Computed properties of TiHf5Zr3 (P-62m)

TiHf5Zr3 was modelled from ScZr8 (P6/mmm; itself a constructed crystal) by replacing Sc by Ti, then replacing 62.5% of the Zr by Hf in an ordered pattern.

r2SCAN: meta-GGA DFT (our DFT code), gave the structure
HSE06: hybrid DFT (our DFT code), relaxed for itself
PBEsol: plane-wave DFT (our DFT code), relaxed for itself
LDA+SOC: all-electron DFT (FLEUR), at the r2SCAN geometry

Computing times, on virtual CPUs of a shared AMD EPYC server
Method | k-points | One run
r2SCAN (our DFT code) | 5×5×11 | 1.9 min on 1 CPU
r2SCAN (VASP) | 5×5×11 | not given
PBEsol (our DFT code) | 5×5×11 | 79 s on 1 CPU
LDA+SOC (FLEUR) | 5×5×11 | not given
r2SCAN+rVV10 (our DFT code) | 5×5×11 | 63 s on 1 CPU
OFR2 (VASP) | 5×5×11 | not given
HSE06 (our DFT code) | 5×5×10 | 86 s on 12 CPUs
One run is the wall time to compute the 9-atom cell from scratch, at fixed geometry with those k-points, plus any analysis of its bands, orbitals and charges, which differs between methods.

HSE06 tends to make a metal's bands too wide and its moments too large, so a GGA is often nearer to measurement. The density of states is a broadened average over interpolated bands, and can be 20% or more from the value at the Fermi level itself.

The crystal is hexagonal, P-62m (No. 189), with a = 8.577 Å, c = 3.074 Å. Its sites are Ti 1a (0, 0, 0); Hf 2c (1/3, 2/3, 0), 3g (0, 0.3309, 1/2); Zr 3g (0, 0.6705, 1/2).

At 0 K, the machine-learned potential PET-OMAD-S finds no imaginary vibration in a supercell of 36 atoms. In r2SCAN it is unstable against its elements.

Formation energy (eV/atom): r2SCAN gives 0.038, HSE06 gives 0.059, PBEsol gives 0.034
Volume per atom (Å³): r2SCAN gives 21.76, HSE06 gives 21.95, PBEsol gives 21.05
Density of states within 0.4 eV of E_F (states/eV per atom): r2SCAN gives 0.90, HSE06 gives 0.66, PBEsol gives 1.00, LDA+SOC gives 1.08

It has no band gap in r2SCAN, and the states at the Fermi level are mainly Hf d and Zr d. It has none in HSE06 either.